Relaxed surfaces of Hf7ZrO16 (I-4m2)

Miller indices refer to the conventional cell with roughly a = 7.2 Å, c = 10.5 Å. A slab's termination, or an adsorbate's site, needn't be the most stable one. Unless it was free, the lattice is the bulk crystal's, which may come from another functional.

A (111) slab (35 Hf, 80 O and 5 Zr atoms), relaxed in r2SCAN with the first 48 atoms held:
120
Lattice="10.1252 0 0 -5.0626 11.5771 0 0 0 26.1539" pbc="T T F"
O 1.273 4.314 10.912
O 6.33 4.319 10.921
O -1.273 10.096 10.926
O 3.795 10.106 10.924
Hf 2.531 2.341 11.367
Hf 7.594 2.34 11.369
Hf -0.001 8.129 11.368
Hf 5.064 8.129 11.368
O 1.268 0.363 11.816
O 6.336 0.367 11.825
O -1.273 6.163 11.811
O 3.795 6.153 11.812
O 3.796 0.87 12.062
O 8.868 0.873 12.053
O 1.267 6.66 12.06
O 6.32 6.655 12.068
Zr 0 4.682 12.506
Hf 5.063 4.682 12.506
Hf -2.531 10.475 12.509
Hf 2.531 10.465 12.504
O 6.32 2.709 12.945
O 1.267 2.703 12.953
O -1.257 8.49 12.96
O 3.796 8.493 12.951
O -1.273 3.201 13.202
O 3.795 3.21 13.201
O -3.789 8.996 13.188
O 1.268 9.001 13.197
Hf -0.001 1.234 13.645
Hf 5.064 1.234 13.645
Hf -2.531 7.023 13.644
Hf 2.531 7.022 13.646
O 1.273 5.049 14.101
O 6.33 5.044 14.092
O -1.268 10.835 14.089
O 3.789 10.844 14.087
O -1.267 5.552 14.338
O 3.805 5.555 14.329
O -3.796 11.342 14.336
O 1.257 11.336 14.344
Hf 2.531 3.57 14.781
Hf 7.594 3.579 14.785
Hf 0 9.363 14.783
Zr 5.063 9.363 14.783
O 3.796 1.598 15.227
O 8.868 1.594 15.237
O 1.257 7.39 15.222
O 6.33 7.385 15.23
O -0.97 2.644 7.523
O 4.108 2.641 7.521
O -3.476 8.449 7.52
O 1.587 8.426 7.521
Zr 5.526 6.918 8.242
Hf 2.974 1.137 8.26
Hf 8.049 1.127 8.268
Hf 0.461 6.922 8.265
O 1.385 5.094 8.386
O 6.453 5.08 8.392
O -1.155 10.893 8.38
O 3.918 10.88 8.397
O 4.029 5.435 8.705
O -1.032 5.457 8.706
O -3.567 11.245 8.715
O 1.498 11.224 8.695
Hf -0.004 3.617 8.992
Hf 5.055 3.609 9.001
Hf -2.53 9.41 9.003
Hf 2.532 9.396 9.002
O 1.618 2.22 9.428
O 6.675 2.189 9.444
O -0.893 8.014 9.426
O 4.158 7.996 9.441
O 4.073 1.536 9.792
O 9.162 1.528 9.789
O 1.573 7.313 9.792
O 6.646 7.317 9.785
Hf -2.43 5.601 10.165
Hf 2.639 5.602 10.166
Hf -4.964 11.393 10.174
Zr 0.104 11.402 10.165
O -1.257 3.825 10.661
O 3.814 3.826 10.677
O -3.791 9.616 10.665
O 1.285 9.61 10.674
O 1.252 2.091 15.482
O 6.322 2.088 15.477
O -1.285 7.879 15.486
O 3.771 7.871 15.488
Hf 2.426 0.321 15.984
Hf 7.485 0.319 15.983
Hf -0.112 6.113 15.985
Hf 4.949 6.108 15.988
O 0.916 4.382 16.364
O 5.997 4.384 16.369
O -1.595 10.171 16.358
O 3.474 10.176 16.36
O 3.403 3.71 16.713
O 8.472 3.695 16.723
O 0.884 9.48 16.722
O 5.946 9.473 16.749
Hf -0.01 2.298 17.15
Zr 5.064 2.307 17.172
Hf -2.541 8.092 17.154
Hf 2.519 8.088 17.156
O 1.011 0.46 17.431
O 6.084 0.453 17.443
O -1.515 6.252 17.443
O 3.545 6.251 17.445
O 3.657 0.81 17.762
O 8.722 0.823 17.763
O 1.126 6.613 17.753
O 6.192 6.612 17.758
Hf 2.048 4.781 17.878
Hf 7.127 4.792 17.884
Hf -0.473 10.564 17.882
Hf 4.584 10.57 17.889
O 0.951 3.262 18.629
O 6.024 3.277 18.649
O -1.579 9.053 18.63
O 3.466 9.061 18.632

A (312) slab (35 Hf, 80 O and 5 Zr atoms), relaxed in r2SCAN with the first 36 atoms held:
120
Lattice="7.2615 0 0 0.4048 17.6996 0 0 0 25.3836" pbc="T T F"
O 1.713 3.541 11.54
O 1.827 7.96 11.547
O 1.923 12.38 11.544
O 2.02 16.812 11.541
Hf 1.963 5.91 11.651
Hf 5.597 5.914 11.653
Hf 2.173 14.766 11.655
Hf 5.801 14.763 11.652
O 5.751 3.862 11.764
O 5.84 8.283 11.772
O 5.946 12.712 11.775
O 6.052 17.137 11.768
O 3.48 0.601 12.579
O 3.581 5.042 12.578
O 3.677 9.463 12.575
O 3.782 13.88 12.578
Hf 0.101 2.976 12.692
Zr 3.732 2.977 12.691
Hf 0.304 11.827 12.69
Hf 3.934 11.827 12.691
O 0.258 0.925 12.793
O 0.355 5.35 12.801
O 0.454 9.776 12.805
O 0.556 14.196 12.791
O 5.356 2.087 13.623
O 5.453 6.507 13.62
O 5.549 10.939 13.617
O 5.648 15.368 13.616
Hf 1.865 0.041 13.729
Hf 5.493 0.037 13.727
Hf 2.069 8.89 13.729
Hf 5.703 8.893 13.731
O 2.108 2.41 13.848
O 2.32 11.264 13.844
O 2.423 15.689 13.84
O 2.214 6.839 13.851
O 5.541 1.666 7.464
O 5.676 6.352 7.473
O 5.725 10.506 7.455
O 5.915 15.22 7.463
Hf 5.571 8.539 7.792
Hf 5.804 17.4 7.799
O 3.739 7.835 8.271
O 3.962 16.695 8.268
O 0.278 3.733 8.52
O 3.53 3.697 8.459
O 3.736 12.521 8.456
O 0.482 12.582 8.516
O 7.366 7.974 8.583
O 7.589 16.838 8.606
Hf 3.913 5.83 8.714
Hf 7.205 5.754 8.731
Hf 7.414 14.601 8.733
Zr 4.115 14.685 8.695
Hf 5.473 2.708 9.184
Hf 5.656 11.548 9.175
O 2.001 5.499 9.515
O 5.702 13.768 9.548
O 2.204 14.335 9.522
O 5.236 0.474 9.606
Hf 1.914 2.988 9.566
O 5.499 4.92 9.555
O 5.424 9.326 9.598
Hf 2.114 11.839 9.568
O 1.913 0.955 9.7
O 2.121 9.809 9.691
O 7.02 2.054 10.444
O 7.216 10.909 10.444
Hf 7.243 0.03 10.544
Zr 7.439 8.879 10.537
Hf 3.488 0.076 10.615
O 3.887 2.32 10.637
O 7.235 6.444 10.603
O 3.989 6.746 10.622
Hf 3.684 8.925 10.616
O 7.436 15.296 10.602
O 4.186 15.602 10.634
O 4.091 11.174 10.652
O 7.211 3.629 14.726
O 7.312 8.057 14.748
O 7.416 12.461 14.734
O 7.521 16.931 14.741
Hf 0.352 5.877 14.769
Hf 3.857 5.921 14.84
O 4.059 8.357 14.778
Zr 0.553 14.723 14.781
Hf 4.056 14.766 14.831
O 4.26 17.215 14.774
O 4.073 3.897 14.935
O 4.278 12.743 14.915
O 1.921 4.991 15.687
O 2.13 13.832 15.69
O 5.591 1.027 15.831
Hf 1.923 2.964 15.817
O 5.866 5.461 15.772
O 5.804 9.878 15.824
Hf 2.108 11.799 15.813
O 6.046 14.302 15.771
O 1.833 0.437 15.88
O 2.022 9.32 15.856
Hf 5.631 3.239 16.188
Hf 5.817 12.09 16.191
Hf 3.884 0.192 16.649
Hf 7.178 0.114 16.659
Zr 4.088 9.043 16.665
Hf 7.382 8.966 16.662
O 3.934 6.797 16.781
O 4.124 15.665 16.771
O 0.3 2.249 16.91
O 3.555 2.215 16.86
O 0.497 11.099 16.93
O 3.765 11.08 16.857
O 0.296 6.95 17.079
O 0.48 15.79 17.061
Hf 5.728 6.24 17.576
Hf 5.91 15.096 17.573
O 5.581 4.276 17.914
O 5.631 8.429 17.91
O 5.765 13.131 17.916
O 5.821 17.277 17.904

A (215) slab (42 Hf, 96 O and 6 Zr atoms), relaxed in r2SCAN with the first 52 atoms held:
144
Lattice="12.46 0 0 -2.175 12.2687 0 0 0 25.4532" pbc="T T F"
O 0.15 0.912 10.991
O 0.934 3.382 10.971
O 5.286 7.065 11.003
O 6.085 9.525 10.961
Hf 2.115 1.36 11.416
Zr 8.346 1.36 11.416
O 7.399 3.204 11.433
O 8.209 5.666 11.396
Hf 1.031 7.492 11.42
Hf 7.258 7.493 11.416
O 0.088 9.321 11.422
O 0.883 11.797 11.397
O 10.327 1.801 11.838
O 2.995 7.931 11.835
O 2.204 5.465 11.872
O 7.347 11.597 11.87
O 4.321 1.599 12.305
O 5.104 4.064 12.274
Hf 4.174 5.902 12.288
Hf 10.403 5.903 12.289
O 9.462 7.738 12.308
O 10.254 10.203 12.271
Hf 3.083 12.039 12.284
Hf 9.316 12.038 12.289
O 7.223 0.199 12.716
O 11.575 3.882 12.748
O -0.086 6.342 12.706
O 4.264 9.997 12.737
O 2.038 2.483 13.141
O 7.172 8.614 13.143
O 1.228 0.021 13.178
Hf 1.087 4.31 13.161
Hf 7.32 4.309 13.166
O 6.377 6.137 13.168
Zr 0 10.445 13.161
Hf 6.229 10.446 13.162
O 8.493 2.282 13.617
O 9.284 4.748 13.581
O 1.176 8.414 13.615
O 1.982 10.886 13.584
O 11.392 0.881 14.02
Hf 4.232 2.72 14.034
Hf 10.463 2.719 14.034
O 4.083 7.02 14.016
Hf 3.145 8.855 14.034
Hf 9.372 8.856 14.03
O 3.291 4.555 14.054
O 8.435 10.684 14.051
O 5.404 0.699 14.494
O 6.203 3.159 14.452
O 10.553 6.814 14.482
O -1.123 9.285 14.462
O 7.697 0.87 7.313
O 0.357 6.982 7.314
O 8.695 12.138 7.64
O 3.506 5.968 7.692
O 2.287 3.359 7.88
O 7.418 9.532 7.896
Hf 9.511 1.31 8.03
Hf 2.164 7.448 8.026
O 9.47 5.88 8.197
Zr 8.488 7.945 8.227
O 2.155 12.048 8.198
Hf 3.369 1.795 8.267
O 5.276 2.198 8.459
O 10.399 8.318 8.458
Hf 6.34 0.24 8.605
Hf -0.993 6.359 8.618
O 11.436 1.916 8.906
O 4.104 8.049 8.905
Hf 12.354 0.042 9.004
O -0.118 4.591 9.039
Hf 5.027 6.184 9.02
O 1.662 9.14 8.987
O 1.952 0.607 9.063
O 8.99 2.962 9.082
O 7.082 6.761 9.076
O 5.024 10.74 9.053
O 6.346 4.437 9.314
O -0.982 10.559 9.315
Zr 1.974 4.433 9.53
Hf 1.04 10.923 9.549
O 8.908 0.364 9.639
Hf 8.368 4.779 9.561
Hf 7.115 10.568 9.568
O 1.56 6.533 9.653
O 9.102 11.104 10.134
O 3.327 2.508 10.154
O 3.976 4.964 10.154
O 8.46 8.658 10.162
O 6.333 1.08 10.471
Hf 5.433 3.05 10.457
Hf 11.465 3.106 10.494
O -0.987 7.216 10.475
Hf 4.151 9.243 10.496
Hf 10.562 9.173 10.457
O 10.285 4.735 10.606
O 2.948 10.853 10.611
O 6.364 11.618 14.842
O 1.203 5.471 14.856
Hf 0.026 7.105 14.946
Hf 0.907 1.034 15.004
Hf 7.34 0.963 14.951
O 0 2.983 14.976
Zr 6.051 7.159 15.003
O 5.13 9.139 14.989
O 3.013 1.56 15.279
O 7.529 5.24 15.319
O 8.179 7.698 15.293
O 0.214 11.374 15.325
O 9.92 3.693 15.814
O 2.572 9.82 15.804
Hf 3.117 5.412 15.906
Hf 9.523 5.773 15.89
Hf 8.269 11.555 15.903
Hf 2.209 11.899 15.884
O 5.141 5.766 16.15
O 10.287 11.905 16.13
O 9.825 1.08 16.442
O 4.408 3.434 16.365
Hf 6.454 4.022 16.442
O -0.869 5.621 16.419
O 2.505 7.208 16.44
O 9.548 9.592 16.401
O 4.286 11.731 16.392
O 7.381 2.152 16.537
O 0.065 8.29 16.534
Hf -0.859 10.16 16.453
Zr -0.007 3.844 16.86
Hf 5.16 9.97 16.853
O 1.08 1.864 16.99
O 6.224 8.018 16.997
Hf 2.991 2.252 17.174
Hf 8.141 8.395 17.186
O 2.043 4.282 17.261
O 7.168 10.431 17.256
Hf 9.295 2.757 17.429
Hf 1.985 8.89 17.431
O 4.057 0.675 17.541
O 9.193 6.812 17.553
O 7.933 4.197 17.81
O 0.614 10.322 17.825
O 3.797 9.351 18.14
O 11.103 3.212 18.163

A (103) slab (28 Hf, 64 O and 4 Zr atoms), relaxed in r2SCAN with the first 36 atoms held:
96
Lattice="7.1596 0 0 -3.5798 11.9346 0 0 0 27.7683" pbc="T T F"
O 1.801 2.719 11.687
O 5.359 2.719 11.687
O 0 8.926 12.188
O 3.58 8.935 12.175
Hf 1.791 5.016 12.324
Hf 5.369 5.016 12.324
Hf 0 10.984 12.323
Hf 3.58 10.986 12.328
O -1.788 7.072 12.46
O 1.788 7.072 12.46
O 0 1.349 12.969
O 3.58 1.34 12.972
O -1.793 11.429 13.241
O 1.793 11.429 13.241
O 0 5.71 13.747
O 3.58 5.694 13.746
Hf 1.791 1.796 13.885
Hf 5.369 1.796 13.885
Hf 0 7.76 13.88
Zr 3.58 7.763 13.885
O 1.778 3.851 14.022
O 5.381 3.851 14.022
O 0 10.074 14.523
O 3.58 10.066 14.528
O -1.779 8.211 14.81
O 1.779 8.211 14.81
O 0 2.483 15.311
O 3.58 2.492 15.298
Hf 0 4.541 15.446
Hf -1.789 10.508 15.447
Hf 1.789 10.508 15.447
Hf 3.58 4.544 15.451
O 1.788 0.629 15.583
O 5.372 0.629 15.583
O 0 6.832 16.095
O 3.58 6.841 16.092
O -1.801 9.031 6.935
O 1.801 9.031 6.935
O 0 6.645 7.558
O 3.58 6.67 7.568
Zr 0 8.635 7.607
Hf 3.58 8.653 7.647
O 0 10.787 8.424
O 3.58 10.775 8.427
O 0 3.692 8.986
O 3.58 3.701 8.981
Hf 0 5.594 9.203
Hf 3.58 5.598 9.199
O 1.815 1.566 9.332
O 5.344 1.566 9.332
Hf -1.785 11.568 9.28
Hf 1.785 11.568 9.28
O 0 8.211 9.716
O 3.58 8.227 9.713
O -1.788 6.206 9.98
O 1.788 6.206 9.98
Zr 0 2.373 10.51
Hf 3.58 2.354 10.473
O 0 0.218 10.624
O 3.58 0.219 10.633
Hf -1.786 8.259 10.864
Hf 1.786 8.259 10.864
O -1.781 10.278 10.871
O 1.781 10.278 10.871
O 0 4.75 11.358
O 3.58 4.772 11.356
O 1.792 4.802 16.41
O 5.367 4.802 16.41
Hf 0 1.298 16.904
Zr 3.58 1.299 16.9
O 0 11.208 16.898
O 3.58 11.212 16.894
O -1.79 9.337 17.142
O 1.79 9.337 17.142
Hf -1.788 7.202 17.276
Hf 1.788 7.202 17.276
O 0 3.364 17.781
O 3.58 3.364 17.79
O 1.772 1.331 18.061
O 5.388 1.331 18.061
O 0 7.995 18.433
O 3.58 7.994 18.431
Hf 0 9.927 18.498
Hf 3.58 9.927 18.491
Hf 1.788 3.975 18.57
Hf 5.372 3.975 18.57
O 1.787 5.873 18.782
O 5.372 5.873 18.782
O -1.791 10.716 19.343
O 1.791 10.716 19.343
Hf 1.785 0.92 20.123
Hf 5.374 0.92 20.123
O 1.787 2.903 20.199
O 5.372 2.903 20.199
O 0 0.535 20.817
O 3.58 0.538 20.796
